Relaxed structures: Fd-3m ZnAl2O4(100) on Fm-3m CoO(100)

1 cell of ZnAl2O4(100) on 2 of CoO(100), with [01-1] along [01-1]; the film is strained by +4.6% and +4.5% in the plane and −4.6% along its normal. The learned potential PET-MAD placed the film on the substrate, for up to three pairs of terminations. DFT then relaxed up to 6 Å on each side of the interface, with the rest of the substrate held and the rest of the film rigid, and the same atoms of each slab alone.

The interface (18 Al, 44 Co, 80 O and 9 Zn atoms), relaxed in r2SCAN+rVV10:
151
Lattice="0 5.9572 0 -5.9647 0 0 0 0 56" pbc="T T F"
O -4.476 1.463 7.59
O -1.494 1.463 7.59
Co -2.985 2.953 7.608
Co -0.003 2.953 7.608
O -4.476 4.442 7.591
O -1.494 4.442 7.591
Co -2.985 5.931 7.609
Co -0.003 5.931 7.609
Co -4.476 1.463 9.689
Co -1.494 1.463 9.689
O -2.984 2.952 9.707
O -0.002 2.952 9.707
Co -4.476 4.442 9.689
Co -1.494 4.442 9.689
O -2.985 5.931 9.708
O -0.002 5.931 9.708
O -4.475 1.463 11.793
O -1.492 1.463 11.793
Co -2.983 2.952 11.776
Co -0.001 2.952 11.776
O -4.474 4.441 11.793
O -1.492 4.441 11.793
Co -2.983 5.931 11.776
Co -0.001 5.931 11.776
Co -4.474 1.463 13.868
Co -1.491 1.463 13.868
O -2.982 2.952 13.868
O 0 2.952 13.868
Co -4.474 4.441 13.868
Co -1.491 4.441 13.868
O -2.982 5.931 13.868
O 0 5.931 13.868
O -4.474 1.467 15.976
O -1.491 1.467 15.976
Co -2.982 2.956 15.976
Co 0 2.956 15.976
O -4.474 4.445 15.976
O -1.491 4.445 15.976
Co -2.982 5.934 15.976
Co 0 5.934 15.976
Co -4.474 1.47 18.084
Co -1.491 1.47 18.084
O -2.982 2.96 18.084
O 0 2.96 18.084
Co -4.474 4.449 18.084
Co -1.491 4.449 18.084
O -2.982 5.938 18.084
O 0 5.938 18.084
O -4.474 1.474 20.191
O -1.491 1.474 20.191
Co -2.982 2.963 20.191
Co 0 2.963 20.191
O -4.474 4.453 20.191
O -1.491 4.453 20.191
Co -2.982 5.942 20.191
Co 0 5.942 20.191
Co -4.474 1.478 22.298
Co -1.491 1.478 22.298
O -2.982 2.967 22.298
O 0 2.967 22.298
Co -4.474 4.457 22.298
Co -1.491 4.457 22.298
O -2.982 5.946 22.298
O 0 5.946 22.298
O -4.465 1.477 24.378
O -1.489 1.482 24.406
Co -5.955 2.962 24.404
Co -2.988 2.968 24.41
O -4.476 4.454 24.401
O -1.495 4.457 24.421
Co -5.957 5.949 24.403
Co -2.986 5.945 24.408
O -5.907 0.013 26.502
O -3.008 0.009 26.529
Co -4.433 1.489 26.513
Co -1.512 1.478 26.491
O -5.933 2.907 26.503
O -3.018 2.974 26.534
Co -4.466 4.465 26.515
Co -1.475 4.457 26.494
O -1.633 1.47 28.488
O -1.398 4.456 28.521
Co -0.165 0.058 28.61
Co -5.946 3.07 28.591
O -4.464 4.469 28.552
Co -2.927 3.041 28.721
Co -2.972 5.854 28.705
O -4.934 1.494 29.274
O -3.02 0.072 30.686
O -3.027 2.891 30.693
Al -3.981 1.478 30.752
Zn -3.149 4.462 31.642
O -4.873 1.478 32.383
O -1.299 1.477 32.748
O -4.915 4.456 32.692
O -1.402 4.457 32.737
Al -0.204 0.022 32.78
Al -0.205 2.933 32.78
Zn -3.071 1.478 33.515
O -3.147 3.167 34.617
O -0.129 3.183 34.594
Al -4.622 4.456 34.577
Al -1.663 4.456 34.59
O -3.147 5.745 34.617
O -0.129 5.729 34.594
Zn -0.164 1.477 35.581
O -4.424 4.456 36.444
O -1.864 4.456 36.445
Al -3.144 2.967 36.502
Al -3.144 5.945 36.502
O -4.424 1.478 36.559
O -1.864 1.478 36.558
Zn -0.162 4.456 37.461
O -3.145 0.199 38.367
Al -4.636 1.478 38.424
Al -1.654 1.477 38.423
O -3.145 2.756 38.367
O -0.162 0.199 38.48
O -0.163 2.756 38.48
Zn -3.144 4.456 39.386
O -4.847 1.477 40.288
O -1.442 1.478 40.288
Al -0.162 2.966 40.345
Al -0.162 5.945 40.346
O -4.847 4.456 40.402
O -1.442 4.456 40.402
Zn -3.144 1.477 41.305
O -0.163 3.178 42.211
O -0.163 5.735 42.211
O -3.144 3.178 42.324
Al -4.636 4.456 42.267
Al -1.653 4.456 42.267
O -3.145 5.735 42.323
Zn -0.168 1.478 43.191
O -4.431 4.455 44.14
O -1.852 4.456 44.146
O -1.871 1.446 44.185
O -4.431 1.481 44.183
Al -3.135 2.981 44.202
Al -3.155 5.938 44.201
Zn -0.146 4.335 45.146
Al -4.668 1.532 46.004
Al -1.655 1.479 46.015
O -3.179 0.266 46.064
O -0.207 2.62 46.087
O -3.131 2.732 46.082
O -0.135 0.203 46.331
Zn -3.174 4.518 47.401
Al -0.227 5.083 47.819
O -4.821 4.216 48.111
O -1.771 5.147 48.398

The strained slab of Fd-3m ZnAl2O4(100) alone (18 Al, 36 O and 9 Zn atoms), relaxed in r2SCAN+rVV10:
63
Lattice="0 5.9572 0 -5.9647 0 0 0 0 32" pbc="T T F"
O -3.891 5.82 6.996
O -2.935 2.778 7.276
Al -3.823 1.418 7.54
Zn -3.212 4.434 7.987
O -4.859 1.505 9.059
O -1.307 1.434 9.294
O -4.928 4.422 9.325
O -1.438 4.467 9.299
Al -0.226 2.936 9.384
Al -0.169 5.943 9.366
Zn -3.031 1.495 10.218
O -3.159 3.172 11.241
O -0.182 3.174 11.199
Al -4.642 4.445 11.181
Al -1.685 4.467 11.178
O -3.159 5.747 11.235
O -0.149 5.724 11.193
Zn -0.177 1.469 12.19
Al -3.16 2.967 13.113
O -4.44 4.457 13.055
O -1.88 4.456 13.056
Al -3.16 5.945 13.113
O -4.439 1.478 13.17
O -1.88 1.478 13.169
Zn -0.177 4.456 14.072
O -3.16 0.199 14.978
Al -4.651 1.478 15.035
Al -1.669 1.478 15.034
O -3.16 2.756 14.979
O -0.177 0.2 15.092
O -0.178 2.757 15.091
Zn -3.16 4.456 15.997
O -4.862 1.478 16.899
O -1.457 1.478 16.899
Al -0.177 2.967 16.956
O -4.862 4.457 17.013
O -1.457 4.457 17.014
Al -0.177 5.946 16.957
Zn -3.16 1.478 17.916
O -0.178 3.178 18.822
O -0.178 5.735 18.822
O -3.16 3.178 18.935
Al -4.651 4.456 18.878
Al -1.669 4.457 18.879
O -3.16 5.735 18.935
Zn -0.184 1.479 19.802
O -1.887 1.446 20.797
O -4.446 1.482 20.794
Al -3.15 2.982 20.813
O -4.447 4.455 20.751
O -1.867 4.456 20.758
Al -3.171 5.939 20.812
Zn -0.161 4.336 21.757
Al -4.683 1.532 22.616
Al -1.671 1.479 22.626
O -3.194 0.267 22.675
O -0.222 2.62 22.698
O -3.147 2.733 22.694
O -0.15 0.203 22.942
Zn -3.189 4.518 24.012
Al -0.242 5.083 24.43
O -4.837 4.216 24.722
O -1.786 5.147 25.009

The interface (18 Al, 44 Co, 80 O and 9 Zn atoms), relaxed in r2SCAN+rVV10:
151
Lattice="0 5.9572 0 -5.9647 0 0 0 0 56" pbc="T T F"
O -4.476 1.463 7.592
O -1.494 1.463 7.592
Co -2.985 2.953 7.61
Co -0.003 2.953 7.61
O -4.476 4.442 7.592
O -1.494 4.442 7.592
Co -2.985 5.931 7.611
Co -0.003 5.931 7.611
Co -4.476 1.463 9.69
Co -1.494 1.463 9.69
O -2.984 2.952 9.709
O -0.002 2.952 9.709
Co -4.476 4.442 9.69
Co -1.494 4.442 9.69
O -2.985 5.931 9.71
O -0.002 5.931 9.71
O -4.475 1.463 11.794
O -1.492 1.463 11.794
Co -2.983 2.952 11.778
Co -0.001 2.952 11.778
O -4.474 4.441 11.794
O -1.492 4.441 11.794
Co -2.983 5.931 11.778
Co -0.001 5.931 11.778
Co -4.474 1.463 13.87
Co -1.491 1.463 13.87
O -2.982 2.952 13.87
O 0 2.952 13.87
Co -4.474 4.441 13.87
Co -1.491 4.441 13.87
O -2.982 5.931 13.87
O 0 5.931 13.87
O -4.474 1.467 15.978
O -1.491 1.467 15.978
Co -2.982 2.956 15.978
Co 0 2.956 15.978
O -4.474 4.445 15.978
O -1.491 4.445 15.978
Co -2.982 5.934 15.978
Co 0 5.934 15.978
Co -4.474 1.47 18.085
Co -1.491 1.47 18.085
O -2.982 2.96 18.085
O 0 2.96 18.085
Co -4.474 4.449 18.085
Co -1.491 4.449 18.085
O -2.982 5.938 18.085
O 0 5.938 18.085
O -4.474 1.474 20.193
O -1.491 1.474 20.193
Co -2.982 2.963 20.193
Co 0 2.963 20.193
O -4.474 4.453 20.193
O -1.491 4.453 20.193
Co -2.982 5.942 20.193
Co 0 5.942 20.193
Co -4.474 1.478 22.3
Co -1.491 1.478 22.3
O -2.982 2.967 22.3
O 0 2.967 22.3
Co -4.474 4.457 22.3
Co -1.491 4.457 22.3
O -2.982 5.946 22.3
O 0 5.946 22.3
O -4.469 1.472 24.412
O -1.483 1.472 24.409
Co -2.979 2.966 24.412
Co -0.003 2.968 24.399
O -4.477 4.456 24.41
O -1.492 4.454 24.399
Co -2.974 5.94 24.401
Co 0 5.939 24.42
Co -4.478 1.49 26.498
Co -1.497 1.474 26.519
O -2.988 2.964 26.511
O -0.032 2.98 26.502
Co -4.452 4.447 26.52
Co -1.491 4.436 26.54
O -5.949 5.936 26.535
O -2.939 5.904 26.503
O -1.517 1.458 28.55
Co -3.074 0.071 28.557
O -4.485 1.496 28.583
Co -5.847 2.966 28.58
O -4.423 4.454 28.578
Co -5.935 0.013 28.678
Co -2.989 2.896 28.802
O -1.444 4.38 28.803
Al -1.484 4.51 30.636
O -0.267 5.76 30.619
O -2.661 3.208 30.778
Zn -0.038 1.115 31.886
Al -3.062 3.135 32.529
O -1.719 4.691 32.536
O -1.748 1.531 32.739
O -4.295 1.57 32.685
O -4.192 4.635 32.699
Al -3.024 0.058 32.87
Zn -5.93 4.617 33.551
O -3.008 2.908 34.478
O -3.019 0.379 34.645
O -0.025 0.372 34.626
Al -4.504 1.668 34.591
Al -1.528 1.665 34.587
O -0.033 2.936 34.618
Zn -3.021 4.572 35.552
O -4.719 1.658 36.444
O -1.314 1.659 36.443
Al -0.034 0.169 36.501
Al -0.034 3.147 36.5
O -4.719 4.637 36.557
O -1.314 4.637 36.557
Zn -3.016 1.658 37.46
O -0.035 3.358 38.366
Al -4.508 4.637 38.422
Al -1.525 4.637 38.423
O -0.035 5.915 38.366
O -3.017 3.359 38.479
O -3.017 5.916 38.479
Zn -0.034 1.658 39.385
Al -3.016 0.169 40.344
Al -3.016 3.148 40.345
O -4.296 4.637 40.287
O -1.736 4.637 40.287
O -4.296 1.658 40.401
O -1.737 1.658 40.401
Zn -0.034 4.637 41.304
O -3.017 0.38 42.209
O -3.017 2.937 42.21
O -0.034 0.38 42.323
Al -4.508 1.658 42.266
Al -1.526 1.658 42.266
O -0.035 2.937 42.322
Zn -3.096 4.638 43.228
O -1.318 1.638 44.129
O -4.722 1.653 44.146
O -1.318 4.671 44.114
Al -0.023 0.179 44.188
Al -0.03 3.152 44.185
O -4.758 4.641 44.309
Zn -3.026 1.501 45.146
Al -1.635 4.649 45.885
O -0.182 3.374 46.021
O -2.904 3.276 46.086
O -3.049 5.777 46.135
O -0.15 5.942 46.136
Al -4.587 4.654 46.292
Zn -0.614 1.699 47.039
Al -3.107 3.014 47.85
O -4.445 4.032 47.986
O -1.808 2.111 48.394

The strained slab of Fd-3m ZnAl2O4(100) alone (18 Al, 36 O and 9 Zn atoms), relaxed in r2SCAN+rVV10:
63
Lattice="0 5.9572 0 -5.9647 0 0 0 0 32" pbc="T T F"
O -0.447 5.799 7.006
O -2.455 3.218 7.397
Al -1.401 4.526 7.519
Zn -0.052 1.039 8.357
Al -3.034 3.063 9.098
O -4.316 1.531 9.259
O -4.155 4.6 9.256
O -1.653 4.728 9.293
O -1.74 1.498 9.356
Al -3.02 0.049 9.498
Zn -5.84 4.616 10.238
O -3.013 2.886 11.072
Al -1.522 1.649 11.197
Al -4.506 1.655 11.199
O -0.02 2.92 11.238
O -3.037 0.365 11.266
O -0.009 0.365 11.256
Zn -3.009 4.547 12.16
Al -0.026 0.156 13.118
O -4.711 1.645 13.061
O -1.307 1.646 13.06
Al -0.026 3.135 13.118
O -4.712 4.624 13.174
O -1.306 4.624 13.175
Zn -3.009 1.646 14.078
O -0.027 3.346 14.983
Al -4.501 4.624 15.04
Al -1.518 4.624 15.04
O -0.027 5.903 14.984
O -3.009 3.346 15.097
O -3.009 5.903 15.096
Zn -0.027 1.645 16.002
O -4.289 4.625 16.904
O -1.729 4.624 16.904
Al -3.009 0.156 16.962
O -4.289 1.646 17.019
O -1.729 1.646 17.018
Al -3.009 3.135 16.962
Zn -0.026 4.624 17.921
O -3.009 0.367 18.827
O -3.009 2.924 18.827
O -0.027 0.367 18.94
Al -4.5 1.646 18.884
Al -1.518 1.645 18.883
O -0.027 2.924 18.94
Zn -3.088 4.625 19.845
O -1.311 1.625 20.746
O -1.31 4.658 20.732
Al -0.015 0.166 20.805
O -4.714 1.64 20.763
Al -0.023 3.14 20.802
O -4.751 4.628 20.927
Zn -3.018 1.488 21.763
Al -1.627 4.636 22.502
O -0.175 3.362 22.639
O -2.896 3.263 22.703
O -3.042 5.765 22.752
O -0.143 5.93 22.754
Al -4.579 4.642 22.909
Zn -0.607 1.687 23.657
Al -3.099 3.001 24.467
O -4.438 4.02 24.603
O -1.801 2.098 25.012
